Tetragonal CdHfF6 from first principles

This crystal was modelled from CdHfF6 (Fm-3m; itself a constructed crystal) by rearranging the Cd and Hf atoms into a pattern of space group P4/mmm.

How was it computed?
r2SCAN: meta-GGA DFT (VASP), gave the structure
PBEsol: plane-wave DFT (GPAW), relaxed for itself
SevenNet-0+D3(BJ): machine-learned potential, relaxed for itself
HLE17: meta-GGA DFT (VASP), at the r2SCAN geometry

Computing times, on virtual CPUs of a shared AMD EPYC server
Method | k-points | One run
r2SCAN (VASP) | 6×6×3 | not given
PBEsol (GPAW) | 6×6×3 | 3 min on 2 CPUs
TPSS (Quantum ESPRESSO) | 6×6×3 | not given
HLE17 (VASP) | 6×6×3 | not given
SevenNet-0+D3(BJ) | n/a | under 1 s on 1 CPU
One run is the wall time to compute the 8-atom cell from scratch, at fixed geometry with those k-points, plus any analysis of its bands, orbitals and charges, which differs between methods.

Optical values are for the mean permittivity over polarisations, from direct transitions, broadened by 0.1 eV or more, and lack excitons, local fields and phonons. They have a k-mesh of their own (14×14×8), which can leave them a few per cent off. The onset of absorption is not the band gap. In tests on known crystals, it was typically 23% too low in PBEsol and 8% too low in r2SCAN. In tests on transparent crystals, the index at 589 nm was typically 11% too high in PBEsol and 6% too high in r2SCAN. HLE17 is the meta-GGA TPSS with its exchange raised by a quarter and its correlation halved, for band gaps. A review of the runs doubts the band gap from r2SCAN (VASP) and HLE17 (VASP), as the smearing may have much effect on the result.

Where are the atoms?
The crystal is tetragonal (P4/mmm). Its primitive cell in extended XYZ format, in Å:
8
Lattice="-4.1894 0 0 0 -4.1894 0 0 0 8.8831" pbc="T T T"
F -1.991 0 4.442
F -1.991 0 0
F -4.086 0 6.344
F -4.086 0 2.54
F -4.086 -2.095 4.442
F -4.086 -2.095 0
Cd -4.086 0 0
Hf -4.086 0 4.442

Hf has 6 F at 1.90 to 2.09 Å; Cd has 6 F at 2.09 to 2.54 Å.

What is known of its stability?
At 0 K, local-orbital LDA in the program SIESTA finds it unstable, with imaginary vibration at the zone centre (down to 119i cm⁻¹).

What does the calculation predict?
Property | Method and value
Band gap (eV) | r2SCAN gives 0.03, PBEsol gives 0.00, HLE17 gives 0.02
Formation energy (eV/atom) | r2SCAN gives −3.246, PBEsol gives −2.920, SevenNet-0+D3(BJ) gives −2.927
Volume per atom (Å³) | r2SCAN gives 19.49, PBEsol gives 19.61, SevenNet-0+D3(BJ) gives 20.93
Onset of strong absorption (10 per μm), in eV | r2SCAN gives 6.42, HLE17 gives 7.12
Reflectance at 589 nm (%) | r2SCAN gives 3.1, PBEsol gives 3.0, HLE17 gives 2.5
Refractive index at 589 nm | r2SCAN gives 1.42, PBEsol gives 1.42, HLE17 gives 1.38